Relaxed crystal structures

MoSbO5 (R-3m), relaxed in r2SCAN+rVV10:
{"group": "R-3m", "cell": {"a": 5.76, "c": 21.866}, "sites": [["Mo", "6c", 0, 0, 0.0831], ["Sb", "6c", 0, 0, 0.3788], ["O", "3a", 0, 0, 0], ["O", "9e", 0.5, 0, 0], ["O", "18h", 0.1759, 0.8241, 0.1037]]}

MoSbO5 (C2/c), relaxed in r2SCAN+rVV10:
{"group": "C2/c", "cell": {"a": 26.625, "b": 4.923, "c": 5.399, "beta": 97.68}, "sites": [["Sb", "4e", 0, 0.304, 0.25], ["Sb", "4c", 0.25, 0.25, 0], ["Mo", "8f", 0.113, 0.2522, 0.8949], ["O", "8f", 0.0419, 0.4053, 0.9422], ["O", "8f", 0.0873, 0.0487, 0.6359], ["O", "8f", 0.1262, 0.4444, 0.2503], ["O", "8f", 0.175, 0.1183, 0.9666], ["O", "8f", 0.2692, 0.0648, 0.317]]}

MoSbO5 (Cc), relaxed in r2SCAN+rVV10:
{"group": "Cc", "cell": {"a": 7.293, "b": 12.673, "c": 7.697, "beta": 89.92}, "sites": [["Sb", "4a", 0.5, -0.0011, 0], ["Sb", "4a", 0.0213, 0.0303, 0.0089], ["Mo", "4a", 0.2532, 0.2558, -0.0485], ["Mo", "4a", 0.7588, 0.2495, 0.9526], ["O", "4a", 0.0042, 0.1969, 0.0205], ["O", "4a", -0.0008, 0.7748, 0.9443], ["O", "4a", 0.2875, 0.0987, 0.9778], ["O", "4a", 0.2962, 0.8944, 0.0206], ["O", "4a", 0.7132, 0.0969, 0.9766], ["O", "4a", 0.6896, 0.8878, 0.0253], ["O", "4a", 0.4999, 0.0244, 0.2492], ["O", "4a", 0.2999, 0.2403, 0.2352], ["O", "4a", 0.7036, 0.2394, 0.2345], ["O", "4a", 0.0051, 0.0041, 0.2596]]}

MoSbO5 (P21/c), relaxed in r2SCAN+rVV10:
{"group": "P2_1/c", "cell": {"a": 12.662, "b": 4.792, "c": 5.422, "beta": 104.29}, "sites": [["Mo", "4e", 0.8904, -0.0033, 0.2642], ["Sb", "4e", 0.3874, 0.5089, 0.2755], ["O", "4e", 0.7539, 0.8358, 0.2509], ["O", "4e", 0.8613, 0.1917, 0.9727], ["O", "4e", 0.3484, 0.6646, 0.9422], ["O", "4e", 0.0462, 0.1737, 0.3734], ["O", "4e", 0.5471, 0.6718, 0.3773]]}

MoSbO5 (P21/c), no spin, relaxed in r2SCAN+rVV10:
{"group": "P2_1/c", "cell": {"a": 12.71, "b": 4.78, "c": 5.428, "beta": 103.68}, "sites": [["Mo", "4e", 0.8913, -0.0025, 0.2793], ["Sb", "4e", 0.388, 0.5093, 0.2783], ["O", "4e", 0.7541, 0.8409, 0.2499], ["O", "4e", 0.8631, 0.2018, 0.9892], ["O", "4e", 0.3491, 0.6636, 0.9453], ["O", "4e", 0.0433, 0.1875, 0.3583], ["O", "4e", 0.5472, 0.6715, 0.3761]]}

MoSbO5 (Pc), relaxed in r2SCAN+rVV10:
{"group": "Pc", "cell": {"a": 26.61, "b": 4.945, "c": 5.382, "beta": 98.89}, "sites": [["Sb", "2a", 0, 0.2959, 0.25], ["Sb", "2a", 0.1113, 0.2488, 0.9381], ["Sb", "2a", 0.2222, 0.7889, 0.1282], ["Sb", "2a", 0.333, 0.7574, 0.8215], ["Mo", "2a", 0.4698, 0.7491, 0.9283], ["Mo", "2a", 0.609, 0.7505, 0.9771], ["Mo", "2a", 0.7485, 0.7496, 0.0285], ["Mo", "2a", 0.8875, 0.747, 0.0899], ["O", "2a", 0.0422, 0.413, 0.9415], ["O", "2a", 0.0848, 0.0509, 0.6255], ["O", "2a", 0.1367, 0.4487, 0.2505], ["O", "2a", 0.1798, 0.0846, 0.9337], ["O", "2a", 0.2619, 0.9039, 0.8186], ["O", "2a", 0.3103, 0.5545, 0.5091], ["O", "2a", 0.355, 0.9341, 0.1436], ["O", "2a", 0.4071, 0.6199, 0.8552], ["O", "2a", 0.4932, 0.5551, 0.1934], ["O", "2a", 0.4603, 0.9404, 0.5692], ["O", "2a", 0.5457, 0.8652, 0.9067], ["O", "2a", 0.5998, 0.5614, 0.6193], ["O", "2a", 0.6318, 0.9453, 0.2436], ["O", "2a", 0.6852, 0.6348, 0.9584], ["O", "2a", 0.7713, 0.5532, 0.2943], ["O", "2a", 0.7392, 0.939, 0.6716], ["O", "2a", 0.8248, 0.8711, 0.0146], ["O", "2a", 0.8744, 0.5578, 0.7327], ["O", "2a", 0.9124, 0.9496, 0.3547], ["O", "2a", 0.959, 0.5968, 0.0526]]}

MoSbO5 (P1), relaxed in r2SCAN+rVV10:
{"group": "P1", "cell": {"a": 13.442, "b": 4.932, "c": 5.378, "alpha": 89.97, "beta": 98.33, "gamma": 79.47}, "sites": [["Sb", "1a", 0, 0.304, 0.25], ["Sb", "1a", 0.0001, 0.7071, 0.7492], ["Sb", "1a", 0.2213, 0.135, 0.9461], ["Sb", "1a", 0.7786, 0.355, 0.5558], ["Mo", "1a", 0.2343, 0.6318, 0.4531], ["Mo", "1a", 0.4925, -0.0117, 0.932], ["Mo", "1a", 0.5077, 0.5048, 0.4342], ["Mo", "1a", 0.7664, 0.8637, 0.048], ["O", "1a", 0.0825, 0.3642, 0.9393], ["O", "1a", 0.0828, 0.5546, 0.445], ["O", "1a", 0.1804, 0.9542, 0.6357], ["O", "1a", 0.1794, 0.8583, 0.1509], ["O", "1a", 0.2575, 0.3244, 0.2613], ["O", "1a", 0.2599, 0.4287, 0.7546], ["O", "1a", 0.3648, 0.9387, 0.976], ["O", "1a", 0.3635, 0.6911, 0.4705], ["O", "1a", 0.5361, 0.7992, 0.3027], ["O", "1a", 0.5337, 0.6723, 0.7992], ["O", "1a", 0.465, 0.2104, 0.6713], ["O", "1a", 0.4649, 0.333, 0.1693], ["O", "1a", 0.6361, 0.0549, 0.018], ["O", "1a", 0.6348, 0.2967, 0.5159], ["O", "1a", 0.7387, 0.6846, 0.7468], ["O", "1a", 0.7418, 0.582, 0.2401], ["O", "1a", 0.8196, 0.0381, 0.3478], ["O", "1a", 0.8204, 0.1307, 0.8633], ["O", "1a", 0.9161, 0.6362, 0.054], ["O", "1a", 0.9169, 0.447, 0.5605]]}

MoSbO5 (Cc), relaxed in r2SCAN+rVV10:
{"group": "Cc", "cell": {"a": 65.32, "b": 4.876, "c": 5.348, "beta": 90.79}, "sites": [["Sb", "4a", 0, 0.2853, 0.249], ["Sb", "4a", 0.0447, 0.2501, 0.8611], ["Sb", "4a", 0.0894, 0.7853, 0.9736], ["Sb", "4a", 0.1343, 0.7583, 0.5879], ["Sb", "4a", 0.4552, 0.7579, 0.6344], ["Mo", "4a", 0.1895, 0.7478, 0.589], ["Mo", "4a", 0.2457, 0.7528, 0.5357], ["Mo", "4a", 0.3016, 0.7414, 0.4123], ["Mo", "4a", 0.3444, 0.7586, 0.7609], ["Mo", "4a", 0.4001, 0.7478, 0.632], ["O", "4a", 0.017, 0.4146, 0.9145], ["O", "4a", 0.0343, 0.0565, 0.5625], ["O", "4a", 0.0553, 0.4438, 0.1594], ["O", "4a", 0.0726, 0.0855, 0.8077], ["O", "4a", 0.1058, 0.9057, 0.6362], ["O", "4a", 0.1252, 0.5592, 0.2875], ["O", "4a", 0.1437, 0.9303, 0.8965], ["O", "4a", 0.1643, 0.6158, 0.5667], ["O", "4a", 0.1994, 0.5573, 0.8417], ["O", "4a", 0.1857, 0.9353, 0.2361], ["O", "4a", 0.2204, 0.871, 0.5166], ["O", "4a", 0.2421, 0.5661, 0.1833], ["O", "4a", 0.2555, 0.9428, 0.7911], ["O", "4a", 0.2767, 0.6263, 0.46], ["O", "4a", 0.2978, 0.9439, 0.1302], ["O", "4a", 0.3139, 0.5688, 0.7395], ["O", "4a", 0.3323, 0.9314, 0.4329], ["O", "4a", 0.3483, 0.5562, 0.0423], ["O", "4a", 0.3694, 0.8728, 0.712], ["O", "4a", 0.3902, 0.5588, 0.3781], ["O", "4a", 0.4039, 0.9347, 0.9867], ["O", "4a", 0.4253, 0.6154, 0.6558], ["O", "4a", 0.4644, 0.559, 0.9346], ["O", "4a", 0.4459, 0.9301, 0.3256], ["O", "4a", 0.4837, 0.9056, 0.586]]}

MoSbO5 (Cc), relaxed in r2SCAN+rVV10:
{"group": "Cc", "cell": {"a": 26.477, "b": 4.931, "c": 5.4, "beta": 98.55}, "sites": [["Sb", "4a", 0, 0.297, 0.25], ["Sb", "4a", 0.1119, 0.2553, 0.9393], ["Mo", "4a", 0.2486, 0.2506, 0.0446], ["Mo", "4a", 0.3869, 0.2458, 0.0964], ["O", "4a", 0.0402, 0.404, 0.9388], ["O", "4a", 0.0876, 0.0533, 0.6285], ["O", "4a", 0.1329, 0.4337, 0.2602], ["O", "4a", 0.1853, 0.1172, 0.9704], ["O", "4a", 0.2714, 0.0557, 0.308], ["O", "4a", 0.2378, 0.4397, 0.6836], ["O", "4a", 0.3235, 0.3716, 0.0212], ["O", "4a", 0.3728, 0.0576, 0.7388], ["O", "4a", 0.4115, 0.4495, 0.3591], ["O", "4a", 0.4574, 0.094, 0.0545]]}

MoSbO5 (P-1), relaxed in r2SCAN+rVV10:
{"group": "P-1", "cell": {"a": 7.26, "b": 7.279, "c": 10.05, "alpha": 88.17, "beta": 86.64, "gamma": 80.92}, "sites": [["Mo", "2i", 0.1053, 0.1098, 0.2146], ["Mo", "2i", 0.1263, 0.602, 0.221], ["Mo", "2i", 0.3804, 0.3775, 0.7807], ["Sb", "2i", 0.2488, 0.7525, 0.5002], ["Sb", "2i", 0.2515, 0.253, 0.4936], ["Sb", "2i", 0.3771, 0.887, 0.7954], ["O", "2i", 0.0121, 0.7029, 0.4285], ["O", "2i", 0.0188, 0.2234, 0.0778], ["O", "2i", 0.071, 0.8744, 0.1884], ["O", "2i", 0.1286, 0.4188, 0.8104], ["O", "2i", 0.1375, 0.8375, 0.6736], ["O", "2i", 0.1533, 0.3496, 0.3211], ["O", "2i", 0.207, 0.0124, 0.4272], ["O", "2i", 0.2393, 0.5411, 0.0773], ["O", "2i", 0.3013, 0.4891, 0.5661], ["O", "2i", 0.3501, 0.6621, 0.3231], ["O", "2i", 0.3511, 0.1606, 0.6652], ["O", "2i", 0.3536, 0.0912, 0.1804], ["O", "2i", 0.4321, 0.6055, 0.8137], ["O", "2i", 0.454, 0.2444, 0.9136], ["O", "2i", 0.4802, 0.8, 0.5873]]}

MoSbO5 (Pc), relaxed in HSE06+D3:
{"group": "Pc", "cell": {"a": 26.294, "b": 4.959, "c": 5.369, "beta": 96.29}, "sites": [["Sb", "2a", 0, 0.2975, 0.25], ["Sb", "2a", 0.1108, 0.2483, 0.9175], ["Sb", "2a", 0.2217, 0.7911, 0.0838], ["Sb", "2a", 0.3319, 0.7566, 0.7529], ["Mo", "2a", 0.4698, 0.7497, 0.7664], ["Mo", "2a", 0.6093, 0.7484, 0.9627], ["Mo", "2a", 0.749, 0.7521, 0.9169], ["Mo", "2a", 0.8879, 0.746, 0.1181], ["O", "2a", 0.0418, 0.4153, 0.9348], ["O", "2a", 0.0837, 0.0426, 0.6173], ["O", "2a", 0.1359, 0.4559, 0.2186], ["O", "2a", 0.1787, 0.082, 0.8987], ["O", "2a", 0.2605, 0.9012, 0.7641], ["O", "2a", 0.3097, 0.5512, 0.4484], ["O", "2a", 0.3523, 0.937, 0.0672], ["O", "2a", 0.4066, 0.6322, 0.7657], ["O", "2a", 0.4913, 0.5532, 0.5336], ["O", "2a", 0.4617, 0.9445, 0.1134], ["O", "2a", 0.5457, 0.85, 0.8936], ["O", "2a", 0.6017, 0.5598, 0.6062], ["O", "2a", 0.63, 0.9456, 0.2198], ["O", "2a", 0.6854, 0.6504, 0.9175], ["O", "2a", 0.7697, 0.5528, 0.6834], ["O", "2a", 0.7411, 0.9407, 0.2636], ["O", "2a", 0.8249, 0.8593, 0.044], ["O", "2a", 0.8755, 0.5521, 0.7669], ["O", "2a", 0.9117, 0.9539, 0.3701], ["O", "2a", 0.9589, 0.5995, 0.0653]]}

MoSbO5 (P-1), relaxed in HSE06+D3:
{"group": "P-1", "cell": {"a": 7.231, "b": 7.249, "c": 10.047, "alpha": 88.48, "beta": 87.01, "gamma": 80.88}, "sites": [["Mo", "2i", 0.1017, 0.1091, 0.2158], ["Mo", "2i", 0.1263, 0.6014, 0.2225], ["Mo", "2i", 0.3803, 0.3771, 0.779], ["Sb", "2i", 0.2489, 0.7529, 0.4999], ["Sb", "2i", 0.2504, 0.2537, 0.4932], ["Sb", "2i", 0.3823, 0.8857, 0.792], ["O", "2i", 0.0116, 0.7049, 0.4285], ["O", "2i", 0.0099, 0.2203, 0.0819], ["O", "2i", 0.0703, 0.8745, 0.1895], ["O", "2i", 0.1317, 0.4165, 0.8089], ["O", "2i", 0.1379, 0.8397, 0.6713], ["O", "2i", 0.15, 0.3495, 0.3227], ["O", "2i", 0.2094, 0.0121, 0.4268], ["O", "2i", 0.2358, 0.5372, 0.0805], ["O", "2i", 0.2998, 0.49, 0.5655], ["O", "2i", 0.3498, 0.6609, 0.3247], ["O", "2i", 0.3538, 0.162, 0.6625], ["O", "2i", 0.3475, 0.0966, 0.1798], ["O", "2i", 0.4314, 0.6039, 0.8124], ["O", "2i", 0.4563, 0.2439, 0.9092], ["O", "2i", 0.4812, 0.7982, 0.5879]]}
